Relaxed surfaces of Ba2NiMoO6 (Fm-3m)

Miller indices refer to the conventional cell with roughly a = 8.0 Å. A slab's termination, or an adsorbate's site, needn't be the most stable one. Unless it was free, the lattice is the bulk crystal's, which may come from another functional.

A (110) slab with H added as an adsorbate (12 Ba, 1 H, 6 Mo, 6 Ni and 36 O atoms, net moment 1 μB), relaxed in r2SCAN+U with the first 16 atoms held:
61
Lattice="9.8812 0 0 -3.2937 9.3161 0 0 0 24.2287" pbc="T T F"
O 5.78 1.195 6.718
O 7.386 3.466 6.718
O -0.808 5.853 6.718
O 0.798 8.124 6.719
Mo 6.575 2.335 7.807
Mo -0.009 6.991 7.808
Ba 3.419 1.072 8.049
O 8.234 1.164 7.998
O 4.934 3.497 7.997
Ba -0.14 3.588 8.048
Ba 6.714 5.732 8.049
O 1.645 5.822 7.999
O -1.654 8.155 7.998
Ba 3.155 8.249 8.048
Ni 9.87 0.006 8.326
Ni 3.283 4.664 8.326
O 5.782 1.196 9.392
O 0.899 1.267 9.369
O 2.42 3.423 9.442
O 7.367 3.463 9.391
O -0.815 5.854 9.38
O 0.802 8.114 9.38
O 4.169 5.905 9.503
O 5.699 8.056 9.483
Ba 8.099 1.268 10.841
Ba 4.998 3.41 10.793
Ba 1.501 5.886 10.831
Ba -1.497 8.053 10.83
O 3.197 1.208 10.901
Mo 1.619 2.304 10.867
O 0.056 3.408 10.884
Ni 8.231 4.653 10.862
O 6.495 5.879 10.895
Mo 4.938 6.998 10.869
O 3.382 8.106 10.88
Ni 1.63 9.31 10.862
O 4.183 5.925 12.28
O 5.697 8.079 12.262
O 0.863 1.256 12.376
O 5.816 1.268 12.422
O 2.409 3.406 12.356
O 7.331 3.401 12.421
O -0.795 5.828 12.364
O 0.814 8.119 12.366
Ni 3.202 4.738 13.403
Ni -3.162 9.205 13.442
Ba 3.308 1.026 13.655
Ba -0.127 3.55 13.655
Ba 6.767 5.823 13.656
O -1.602 8.095 13.73
Ba 3.149 8.281 13.661
O 1.642 5.85 13.751
Mo 6.309 2.525 13.917
O 4.831 3.607 13.853
Mo 0.04 6.958 13.939
O 8.457 0.954 14.074
H 8.359 1.065 15.027
O 5.815 1.216 15.004
O 7.402 3.4 15.004
O -0.792 5.837 15.025
O 0.804 8.123 15.027

A (110) slab with H added as an adsorbate (12 Ba, 1 H, 6 Mo, 6 Ni and 36 O atoms, net moment 1 μB), relaxed in r2SCAN+U with the first 16 atoms held:
61
Lattice="9.8812 0 0 -3.2937 9.3161 0 0 0 24.2287" pbc="T T F"
O 5.78 1.195 6.718
O 7.386 3.466 6.718
O -0.808 5.853 6.718
O 0.798 8.124 6.719
Mo 6.575 2.335 7.807
Mo -0.009 6.991 7.808
Ba 3.419 1.072 8.049
O 8.234 1.164 7.998
O 4.934 3.497 7.997
Ba -0.14 3.588 8.048
Ba 6.714 5.732 8.049
O 1.645 5.822 7.999
O -1.654 8.155 7.998
Ba 3.155 8.249 8.048
Ni 9.87 0.006 8.326
Ni 3.283 4.664 8.326
O 5.781 1.202 9.374
O 7.378 3.46 9.39
O -0.808 5.854 9.376
O 0.795 8.122 9.367
O 0.87 1.246 9.483
O 2.395 3.407 9.456
O 4.175 5.9 9.477
O 5.705 8.055 9.457
Ba 8.107 1.254 10.847
Ba 5.06 3.413 10.843
Ni 1.634 9.308 10.846
O 3.206 1.247 10.856
Mo 1.639 2.338 10.862
O 0.067 3.425 10.865
Ni -1.647 4.668 10.882
Ba 1.5 5.929 10.868
O 6.492 5.869 10.869
Mo 4.943 6.989 10.863
Ba -1.505 8.052 10.875
O 3.392 8.104 10.851
O 2.389 3.448 12.22
O 4.154 5.939 12.244
O 5.736 8.067 12.22
O 0.908 1.253 12.252
O 0.812 8.139 12.341
O 5.76 1.185 12.353
O -0.8 5.86 12.38
O 7.399 3.493 12.456
Ni -0.001 0.01 13.404
Ni 3.319 4.647 13.402
Ba 3.396 1.068 13.676
O 8.283 1.114 13.703
Ba -0.116 3.586 13.701
O 4.883 3.558 13.742
O 1.643 5.848 13.733
Ba 6.721 5.758 13.712
O -1.633 8.167 13.731
Ba 3.178 8.235 13.671
Mo 6.539 2.277 13.815
Mo 0.024 6.994 13.93
O 0.835 8.174 14.985
O 5.859 1.319 15.114
O 7.489 3.589 15.141
O -0.775 5.902 15.056
H 7.319 3.359 16.055

A (110) slab with H added as an adsorbate (12 Ba, 1 H, 6 Mo, 6 Ni and 36 O atoms, net moment 1 μB), relaxed in r2SCAN+U with the first 16 atoms held:
61
Lattice="9.8812 0 0 -3.2937 9.3161 0 0 0 24.2287" pbc="T T F"
O 5.78 1.195 6.718
O 7.386 3.466 6.718
O -0.808 5.853 6.718
O 0.798 8.124 6.719
Mo 6.575 2.335 7.807
Mo -0.009 6.991 7.808
Ba 3.419 1.072 8.049
O 8.234 1.164 7.998
O 4.934 3.497 7.997
Ba -0.14 3.588 8.048
Ba 6.714 5.732 8.049
O 1.645 5.822 7.999
O -1.654 8.155 7.998
Ba 3.155 8.249 8.048
Ni 9.87 0.006 8.326
Ni 3.283 4.664 8.326
O 0.88 1.24 9.43
O 5.792 1.207 9.392
O 2.405 3.393 9.394
O 7.378 3.473 9.392
O -0.812 5.865 9.38
O 0.804 8.128 9.379
O 4.178 5.907 9.498
O 5.699 8.055 9.473
Ba 8.141 1.272 10.841
Ba 5.042 3.415 10.78
Ba 1.493 5.923 10.825
Ba -1.509 8.091 10.834
Ni 4.934 0.008 10.86
O 3.225 1.25 10.911
Mo 1.647 2.343 10.872
O 0.083 3.45 10.885
Ni -1.64 4.67 10.86
O 6.497 5.885 10.903
Mo 4.938 7.004 10.87
O 3.38 8.111 10.874
O 5.695 8.103 12.247
O 0.821 1.22 12.308
O 4.184 5.943 12.285
O 5.845 1.266 12.424
O 2.371 3.363 12.415
O 7.347 3.403 12.422
O -0.795 5.846 12.367
O 0.808 8.138 12.364
Ni 3.197 4.731 13.367
Ni -3.158 9.192 13.467
Ba 3.296 1.014 13.658
Ba -0.139 3.537 13.651
Ba 6.768 5.826 13.659
O 1.64 5.858 13.735
O -1.61 8.098 13.743
Ba 3.152 8.287 13.663
O 4.832 3.608 13.828
Mo 6.302 2.527 13.913
Mo 0.054 6.943 13.936
O 8.48 0.94 14.117
O 5.803 1.221 15.003
O 7.395 3.403 14.998
O -0.791 5.837 15.027
O 0.797 8.123 15.025
H 8.383 1.044 15.071

A (110) slab with H added as an adsorbate (12 Ba, 1 H, 6 Mo, 6 Ni and 36 O atoms, net moment 1 μB), relaxed in r2SCAN+U with the first 16 atoms held:
61
Lattice="9.8812 0 0 -3.2937 9.3161 0 0 0 24.2287" pbc="T T F"
O 5.78 1.195 6.718
O 7.386 3.466 6.718
O -0.808 5.853 6.718
O 0.798 8.124 6.719
Mo 6.575 2.335 7.807
Mo -0.009 6.991 7.808
Ba 3.419 1.072 8.049
O 8.234 1.164 7.998
O 4.934 3.497 7.997
Ba -0.14 3.588 8.048
Ba 6.714 5.732 8.049
O 1.645 5.822 7.999
O -1.654 8.155 7.998
Ba 3.155 8.249 8.048
Ni 9.87 0.006 8.326
Ni 3.283 4.664 8.326
O 5.765 1.221 9.38
O 7.395 3.442 9.389
O -0.785 5.845 9.374
O 0.772 8.129 9.367
O 5.69 8.058 9.421
O 0.868 1.237 9.514
O 2.406 3.407 9.49
O 4.17 5.893 9.466
Ba 8.109 1.204 10.8
Ba 5.07 3.478 10.809
Ni 1.612 9.296 10.834
O 3.2 1.235 10.886
Mo 1.644 2.333 10.875
O 0.084 3.428 10.886
Ni -1.635 4.667 10.868
O 6.562 5.837 10.888
Ba 1.533 5.957 10.858
Mo 4.938 6.993 10.864
Ba -1.544 8.019 10.858
O 3.314 8.147 10.884
O 0.884 1.265 12.297
O 2.405 3.405 12.272
O 5.689 8.067 12.307
O 5.77 1.216 12.374
O -0.774 5.86 12.396
O 4.18 5.925 12.353
O 0.784 8.146 12.373
O 7.408 3.469 12.463
Ni 3.288 4.645 13.411
Ni 6.586 9.31 13.407
Ba 6.691 5.765 13.645
Ba 3.162 8.15 13.641
Ba 3.348 1.021 13.687
O 8.187 1.173 13.703
O 4.951 3.45 13.706
Ba -0.119 3.591 13.683
Mo 6.519 2.236 13.756
O 1.636 5.813 13.765
O -1.658 8.162 13.762
Mo -0.004 6.972 13.942
O 0.82 8.14 15.001
O 5.854 1.292 15.085
O 7.416 3.521 15.101
O -0.807 5.876 15.064
H 7.218 3.265 16.005

A (110) slab with H added as an adsorbate (12 Ba, 1 H, 6 Mo, 6 Ni and 36 O atoms, net moment 1 μB), relaxed in r2SCAN+U with the first 16 atoms held:
61
Lattice="9.8812 0 0 -3.2937 9.3161 0 0 0 24.2287" pbc="T T F"
O 5.78 1.195 6.718
O 7.386 3.466 6.718
O -0.808 5.853 6.718
O 0.798 8.124 6.719
Mo 6.575 2.335 7.807
Mo -0.009 6.991 7.808
Ba 3.419 1.072 8.049
O 8.234 1.164 7.998
O 4.934 3.497 7.997
Ba -0.14 3.588 8.048
Ba 6.714 5.732 8.049
O 1.645 5.822 7.999
O -1.654 8.155 7.998
Ba 3.155 8.249 8.048
Ni 9.87 0.006 8.326
Ni 3.283 4.664 8.326
O 5.781 1.214 9.39
O 7.386 3.463 9.401
O -0.796 5.856 9.386
O 5.669 8.03 9.35
O 0.793 8.13 9.378
O 0.863 1.225 9.534
O 2.389 3.384 9.453
O 4.15 5.861 9.485
Ba 8.129 1.245 10.793
Ba 5.041 3.48 10.806
Ni 1.636 9.302 10.84
O 3.215 1.237 10.883
Mo 1.651 2.34 10.87
O 0.083 3.433 10.888
Ni -1.641 4.684 10.873
Ba 1.536 5.939 10.858
O 6.518 5.911 10.894
Mo 4.951 7.014 10.869
Ba -1.513 8.053 10.852
O 3.391 8.12 10.886
O 2.432 3.433 12.228
O 0.924 1.298 12.33
O 5.796 1.216 12.358
O 7.392 3.508 12.449
O -0.78 5.876 12.389
O 4.19 5.921 12.376
O 5.69 8.068 12.374
O 0.833 8.153 12.369
Ni 9.865 0.03 13.382
Ni 3.269 4.664 13.414
Ba 3.361 1.034 13.681
O 8.197 1.221 13.681
Mo 6.522 2.252 13.743
O 4.955 3.442 13.695
Ba -0.115 3.616 13.68
Ba 6.676 5.782 13.672
Ba 3.169 8.14 13.678
O -1.618 8.163 13.74
O 1.641 5.811 13.758
Mo -0.024 6.997 13.942
O 0.828 8.143 15.006
O 5.864 1.297 15.068
O 7.411 3.541 15.1
O -0.788 5.875 15.065
H 7.219 3.267 16

A (110) slab with H added as an adsorbate (12 Ba, 1 H, 6 Mo, 6 Ni and 36 O atoms, net moment 1 μB), relaxed in r2SCAN+U with the first 16 atoms held:
61
Lattice="9.8812 0 0 -3.2937 9.3161 0 0 0 24.2287" pbc="T T F"
O 5.78 1.195 6.718
O 7.386 3.466 6.718
O -0.808 5.853 6.718
O 0.798 8.124 6.719
Mo 6.575 2.335 7.807
Mo -0.009 6.991 7.808
Ba 3.419 1.072 8.049
O 8.234 1.164 7.998
O 4.934 3.497 7.997
Ba -0.14 3.588 8.048
Ba 6.714 5.732 8.049
O 1.645 5.822 7.999
O -1.654 8.155 7.998
Ba 3.155 8.249 8.048
Ni 9.87 0.006 8.326
Ni 3.283 4.664 8.326
O 5.77 1.2 9.391
O 7.378 3.452 9.392
O -0.809 5.845 9.38
O 4.196 5.929 9.375
O 0.784 8.122 9.381
O 5.72 8.083 9.445
O 0.895 1.26 9.464
O 2.411 3.415 9.508
Ba 8.098 1.216 10.84
Ba 5.044 3.424 10.785
Ba 1.498 5.929 10.825
Ba -1.542 8.035 10.832
O 3.203 1.224 10.897
Mo 1.629 2.321 10.87
O 0.065 3.42 10.875
Ni 8.223 4.657 10.86
O 6.484 5.857 10.906
Mo 4.924 6.978 10.87
O 3.36 8.083 10.883
Ni 1.636 9.303 10.86
O 0.847 1.234 12.241
O 2.374 3.376 12.294
O 5.701 8.116 12.327
O 5.825 1.249 12.417
O 7.337 3.383 12.421
O -0.816 5.835 12.364
O 4.198 5.94 12.4
O 0.808 8.116 12.366
Ni 3.193 4.713 13.371
Ni -3.132 9.219 13.463
Ba 3.351 0.987 13.658
Ba -0.174 3.576 13.664
O 1.611 5.811 13.731
Ba 6.726 5.858 13.654
O -1.585 8.127 13.748
Ba 3.203 8.256 13.651
O 4.798 3.546 13.826
Mo 6.31 2.521 13.912
Mo 0.056 6.944 13.937
O 8.53 1.011 14.101
O 5.852 1.197 14.999
O 7.37 3.429 15.004
O -0.804 5.846 15.024
O 0.823 8.108 15.026
H 8.375 1.065 15.05

A (110) slab (12 Ba, 6 Mo, 6 Ni and 36 O atoms), relaxed in r2SCAN+U with the first 16 atoms held:
60
Lattice="9.8812 0 0 -3.2937 9.3161 0 0 0 24.2287" pbc="T T F"
O 5.78 1.195 6.718
O 7.386 3.466 6.718
O -0.808 5.853 6.718
O 0.798 8.124 6.719
Mo 6.575 2.335 7.807
Mo -0.009 6.991 7.808
Ba 3.419 1.072 8.049
O 8.234 1.164 7.998
O 4.934 3.497 7.997
Ba -0.14 3.588 8.048
Ba 6.714 5.732 8.049
O 1.645 5.822 7.999
O -1.654 8.155 7.998
Ba 3.155 8.249 8.048
Ni 9.87 0.006 8.326
Ni 3.283 4.664 8.326
O 5.781 1.198 9.371
O 7.383 3.465 9.371
O -0.806 5.856 9.371
O 0.796 8.123 9.371
O 0.878 1.249 9.479
O 2.407 3.409 9.476
O 4.173 5.909 9.476
O 5.701 8.07 9.479
Ni 4.935 0.003 10.865
O 3.201 1.228 10.861
Ba 8.08 1.272 10.868
Mo 1.642 2.33 10.865
O 0.088 3.431 10.869
Ba 5.076 3.396 10.863
Ni 8.228 4.66 10.865
Ba 1.493 5.93 10.869
O 6.496 5.887 10.861
Mo 4.936 6.989 10.865
Ba -1.511 8.054 10.862
O 3.38 8.088 10.869
O 2.417 3.406 12.249
O 4.179 5.9 12.248
O 0.886 1.245 12.252
O 5.708 8.063 12.252
O 5.779 1.2 12.359
O 7.381 3.466 12.359
O -0.807 5.858 12.359
O 0.794 8.123 12.36
Ni 9.85 0.02 13.404
Ni 3.263 4.679 13.404
Ba 3.417 1.078 13.678
O 8.239 1.161 13.732
O 4.937 3.495 13.734
Ba -0.14 3.593 13.686
Ba 6.71 5.734 13.678
O 1.652 5.817 13.732
O -1.65 8.153 13.734
Ba 3.152 8.249 13.686
Mo 6.561 2.347 13.923
Mo -0.028 7.006 13.923
O 5.782 1.194 15.012
O 7.388 3.465 15.012
O -0.805 5.852 15.011
O 0.801 8.122 15.012
